Relaxed structures from a DFT study of RhCl2 adsorbed on Rh(211) precovered with 5.6 CO per nm²

They can include metastable forms and reference structures, such as a clean host or a free molecule. Learned potentials proposed many of the starting structures, and made any amorphous part.

A slab (C6Cl2O6Rh73), relaxed in rev-vdW-DF2 with the first 36 atoms held:
87
Lattice="10.4379 0 0 -2.0876 10.227 0 0 0 25" pbc="T T F"
Rh 9.394 0.852 6
Rh 7.307 2.557 6
Rh 5.219 4.261 6
Rh 3.131 5.966 6
Rh 1.044 7.67 6
Rh -1.044 9.375 6
Rh 3.479 0 6.778
Rh 1.392 1.704 6.778
Rh -0.696 3.409 6.778
Rh 7.654 5.114 6.778
Rh 5.567 6.818 6.778
Rh 3.479 8.523 6.778
Rh 5.915 0.852 7.556
Rh 3.827 2.557 7.556
Rh 1.74 4.261 7.556
Rh -0.348 5.966 7.556
Rh 8.002 7.67 7.556
Rh 5.915 9.375 7.556
Rh 0 0 8.334
Rh 8.35 1.704 8.334
Rh 6.263 3.409 8.334
Rh 4.175 5.114 8.334
Rh 2.088 6.818 8.334
Rh 0 8.523 8.334
Rh 2.436 0.852 9.112
Rh 0.348 2.557 9.112
Rh 8.698 4.261 9.112
Rh 6.611 5.966 9.112
Rh 4.523 7.67 9.112
Rh 2.436 9.375 9.112
Rh 6.959 0 9.89
Rh 4.871 1.704 9.89
Rh 2.783 3.409 9.89
Rh 0.696 5.114 9.89
Rh -1.392 6.818 9.89
Rh 6.959 8.523 9.89
Rh 9.382 0.847 10.641
Rh 7.296 2.535 10.639
Rh 5.207 4.246 10.637
Rh 3.112 5.951 10.639
Rh 1.041 7.657 10.641
Rh -1.047 9.37 10.632
Rh 1.376 1.694 11.416
Rh 9.718 3.404 11.447
Rh 7.649 5.103 11.406
Rh 5.558 6.811 11.407
Rh 3.479 8.498 11.447
Rh 1.385 10.209 11.416
Rh 5.909 0.85 12.21
Rh 3.824 2.553 12.19
Rh 1.739 4.255 12.21
Rh -0.353 5.956 12.203
Rh 8.006 7.674 12.205
Rh 5.906 9.368 12.203
Rh 0.006 0 12.988
Rh 8.343 1.704 12.988
Rh 6.265 3.404 12.964
Rh 4.17 5.115 12.964
Rh 2.089 6.811 12.988
Rh -0.001 8.529 12.988
Rh 2.405 0.814 13.745
Rh 0.311 2.526 13.689
Rh 6.6 5.953 13.665
Rh 2.412 9.332 13.689
Rh 8.673 4.232 13.799
Rh 4.499 7.64 13.799
Rh -1.348 6.856 14.544
Rh 6.987 8.572 14.544
Rh 6.979 0.035 14.561
Rh 4.86 1.681 14.574
Rh 2.763 3.393 14.574
Rh 0.726 5.14 14.561
Rh 5.246 4.295 15.191
C 3.086 1.649 15.656
C 0.292 6.733 15.742
C 6.539 10.155 15.742
Cl 7.543 4.051 15.904
Cl 4.548 6.496 15.905
C 5.944 0.911 16.089
C 1.791 4.301 16.089
C 8.054 7.733 16.054
O 9.105 0.519 16.628
O 0.775 7.32 16.629
O 2.725 1.207 16.689
O 8.027 7.7 17.22
O 5.966 0.915 17.256
O 1.79 4.323 17.256

A slab (C6Cl2O6Rh73), relaxed in rev-vdW-DF2 with the first 36 atoms held:
87
Lattice="10.4379 0 0 -2.0876 10.227 0 0 0 25" pbc="T T F"
Rh 9.394 0.852 6
Rh 7.307 2.557 6
Rh 5.219 4.261 6
Rh 3.131 5.966 6
Rh 1.044 7.67 6
Rh -1.044 9.375 6
Rh 3.479 0 6.778
Rh 1.392 1.704 6.778
Rh -0.696 3.409 6.778
Rh 7.654 5.114 6.778
Rh 5.567 6.818 6.778
Rh 3.479 8.523 6.778
Rh 5.915 0.852 7.556
Rh 3.827 2.557 7.556
Rh 1.74 4.261 7.556
Rh -0.348 5.966 7.556
Rh 8.002 7.67 7.556
Rh 5.915 9.375 7.556
Rh 0 0 8.334
Rh 8.35 1.704 8.334
Rh 6.263 3.409 8.334
Rh 4.175 5.114 8.334
Rh 2.088 6.818 8.334
Rh 0 8.523 8.334
Rh 2.436 0.852 9.112
Rh 0.348 2.557 9.112
Rh 8.698 4.261 9.112
Rh 6.611 5.966 9.112
Rh 4.523 7.67 9.112
Rh 2.436 9.375 9.112
Rh 6.959 0 9.89
Rh 4.871 1.704 9.89
Rh 2.783 3.409 9.89
Rh 0.696 5.114 9.89
Rh -1.392 6.818 9.89
Rh 6.959 8.523 9.89
Rh 9.383 0.846 10.638
Rh 7.296 2.538 10.64
Rh 5.205 4.246 10.634
Rh 3.111 5.949 10.644
Rh 1.04 7.655 10.646
Rh -1.047 9.371 10.63
Rh 1.376 1.696 11.415
Rh 9.716 3.405 11.448
Rh 7.65 5.106 11.412
Rh 5.557 6.814 11.403
Rh 1.386 10.207 11.415
Rh 3.478 8.495 11.452
Rh 5.908 0.85 12.206
Rh 3.824 2.552 12.184
Rh 1.735 4.257 12.206
Rh -0.349 5.955 12.222
Rh 8.003 7.677 12.194
Rh 5.914 9.371 12.205
Rh 0.01 0.011 12.984
Rh 8.342 1.696 12.983
Rh 6.262 3.403 12.957
Rh 4.182 5.122 12.969
Rh 2.08 6.801 13.005
Rh 0 8.525 12.991
Rh 2.403 0.812 13.742
Rh 0.313 2.535 13.691
Rh 6.613 5.963 13.667
Rh 2.411 9.33 13.69
Rh 8.657 4.21 13.809
Rh 4.498 7.641 13.785
Rh 6.963 0.02 14.55
Rh 2.773 3.404 14.546
Rh -1.366 6.856 14.535
Rh 4.855 1.679 14.571
Rh 0.71 5.1 14.599
Rh 7.034 8.622 14.562
Rh 5.266 4.266 15.188
C 3.075 1.665 15.646
C 8.649 8.399 15.783
C 6.491 10.203 15.751
Cl 7.532 3.958 15.912
Cl 4.766 6.538 15.898
C 5.885 0.84 16.083
C 1.974 4.437 16.072
C -0.274 6.06 16.071
O 9.009 0.596 16.642
O 2.713 1.259 16.693
O -1.303 8.918 16.707
O 5.876 0.788 17.249
O 2.158 4.567 17.216
O -0.32 6.112 17.236

A slab (C6Cl2O6Rh73), relaxed in rev-vdW-DF2 with the first 36 atoms held:
87
Lattice="10.4379 0 0 -2.0876 10.227 0 0 0 25" pbc="T T F"
Rh 9.394 0.852 6
Rh 7.307 2.557 6
Rh 5.219 4.261 6
Rh 3.131 5.966 6
Rh 1.044 7.67 6
Rh -1.044 9.375 6
Rh 3.479 0 6.778
Rh 1.392 1.704 6.778
Rh -0.696 3.409 6.778
Rh 7.654 5.114 6.778
Rh 5.567 6.818 6.778
Rh 3.479 8.523 6.778
Rh 5.915 0.852 7.556
Rh 3.827 2.557 7.556
Rh 1.74 4.261 7.556
Rh -0.348 5.966 7.556
Rh 8.002 7.67 7.556
Rh 5.915 9.375 7.556
Rh 0 0 8.334
Rh 8.35 1.704 8.334
Rh 6.263 3.409 8.334
Rh 4.175 5.114 8.334
Rh 2.088 6.818 8.334
Rh 0 8.523 8.334
Rh 2.436 0.852 9.112
Rh 0.348 2.557 9.112
Rh 8.698 4.261 9.112
Rh 6.611 5.966 9.112
Rh 4.523 7.67 9.112
Rh 2.436 9.375 9.112
Rh 6.959 0 9.89
Rh 4.871 1.704 9.89
Rh 2.783 3.409 9.89
Rh 0.696 5.114 9.89
Rh -1.392 6.818 9.89
Rh 6.959 8.523 9.89
Rh 7.297 2.537 10.641
Rh 5.212 4.251 10.625
Rh 3.121 5.957 10.635
Rh 1.04 7.657 10.637
Rh -1.05 9.369 10.645
Rh 9.386 0.845 10.659
Rh 1.371 1.69 11.424
Rh 9.721 3.397 11.441
Rh 7.646 5.098 11.41
Rh 5.552 6.804 11.413
Rh 3.479 8.499 11.448
Rh 1.377 10.205 11.41
Rh 5.915 0.845 12.197
Rh 3.821 2.555 12.156
Rh 1.737 4.258 12.2
Rh -0.358 5.951 12.194
Rh 8.002 7.679 12.21
Rh 5.914 9.365 12.217
Rh 8.325 1.706 12.982
Rh 6.275 3.403 12.958
Rh 4.163 5.112 12.962
Rh 2.082 6.817 12.984
Rh 0.016 8.509 12.977
Rh 8.338 10.198 13.105
Rh 6.602 5.95 13.67
Rh 2.405 9.352 13.708
Rh 2.481 0.848 13.762
Rh 0.32 2.557 13.775
Rh 8.673 4.23 13.801
Rh 4.481 7.609 13.802
Rh 4.861 1.732 14.495
Rh 2.822 3.432 14.506
Rh -1.35 6.848 14.535
Rh 0.717 5.152 14.557
Rh 6.925 8.505 14.585
Rh 4.857 10.208 14.564
C 0.708 0.84 14.856
Rh 5.239 4.256 15.192
C 0.27 6.718 15.769
Cl 7.529 3.981 15.904
Cl 4.5 6.444 15.915
C 5.584 0.532 15.952
O 0.608 0.627 16.02
C 1.742 4.225 16.024
C 6.125 9.733 16.044
C 7.987 7.598 16.064
O 0.728 7.285 16.681
O 5.271 0.316 17.059
O 1.748 4.104 17.186
O 7.943 7.464 17.221
O 6.313 9.99 17.164
